Relaxed surfaces of Sc2BiTe (R-3m)

Miller indices refer to the conventional cell with roughly a = 4.2 Å, c = 20.6 Å. A slab's termination, or an adsorbate's site, needn't be the most stable one. Unless it was free, the lattice is the bulk crystal's, which may come from another functional.

A (10-14) slab (5 Bi, 10 Sc and 5 Te atoms), relaxed in r2SCAN:
20
Lattice="4.2079 0 0 0 8.4156 0 0 0 26.8226" pbc="T T F"
Bi 2.104 2.095 7.139
Te 2.104 6.318 7.308
Sc 0 0.059 7.672
Sc 0 4.144 7.658
Sc 2.104 2.101 10.233
Sc 2.104 6.307 10.324
Te 0 0.003 10.493
Bi 0 4.2 10.5
Te 2.104 2.104 13.411
Sc 0 4.225 13.413
Bi 2.104 6.312 13.411
Sc 0 8.399 13.41
Bi 0 0.008 16.322
Te 0 4.205 16.33
Sc 2.104 6.317 16.499
Sc 2.104 2.107 16.589
Sc 0 0.064 19.165
Sc 0 4.149 19.151
Te 2.104 6.305 19.515
Bi 2.104 2.113 19.684

A (10-17) slab (14 Bi, 28 Sc and 14 Te atoms), relaxed in r2SCAN:
56
Lattice="8.4157 0 0 -2.1039 10.9323 0 0 0 30.9331" pbc="T T F"
Te -0.018 6.123 7.354
Bi 4.197 2.407 8.21
Bi -0.006 1.909 8.278
Sc 1.764 4.118 8.376
Sc 6.631 4.114 8.366
Sc 2.261 0.476 9.442
Sc 6.137 0.463 9.406
Te 2.101 9.223 9.579
Te 6.31 9.314 9.652
Sc -0.047 7.147 10.1
Sc 4.245 7.446 10.508
Bi 2.163 5.318 10.951
Bi 6.24 5.271 10.963
Sc 4.177 3.11 11.209
Sc 0.018 3.167 11.224
Te 6.333 1.237 12.107
Te 2.079 1.249 12.168
Sc 2.092 10.156 12.486
Sc 6.329 10.094 12.558
Bi 0.019 8.073 13.056
Bi 4.19 8.129 13.249
Sc 2.083 6.079 13.816
Sc 6.337 6.109 13.796
Te -0.001 4.028 14.251
Te 4.208 4.039 14.258
Sc 6.302 2.005 14.902
Sc 2.108 2.033 15.01
Bi 0.004 0.01 15.481
Bi 2.1 10.922 15.452
Sc -0.004 8.9 15.923
Sc 4.217 8.927 16.031
Te 2.105 6.904 16.682
Te 6.312 6.893 16.675
Sc 4.183 4.823 17.137
Sc 0.021 4.853 17.117
Bi 6.33 2.804 17.684
Bi 2.085 2.859 17.877
Sc 0.012 0.776 18.448
Sc 4.191 0.838 18.375
Te 0.025 9.683 18.765
Te 4.187 9.695 18.826
Sc 2.086 7.766 19.709
Sc 6.343 7.822 19.724
Bi -0.059 5.614 19.982
Bi 4.28 5.662 19.97
Sc 6.274 3.486 20.425
Sc 2.151 3.785 20.833
Te 4.21 1.618 21.281
Te 0.003 1.709 21.354
Sc -0.157 10.456 21.491
Sc 4.383 10.469 21.527
Sc 0.34 6.815 22.557
Sc 3.889 6.818 22.567
Bi 6.323 8.526 22.723
Bi 2.11 9.023 22.655
Te 2.122 4.809 23.579
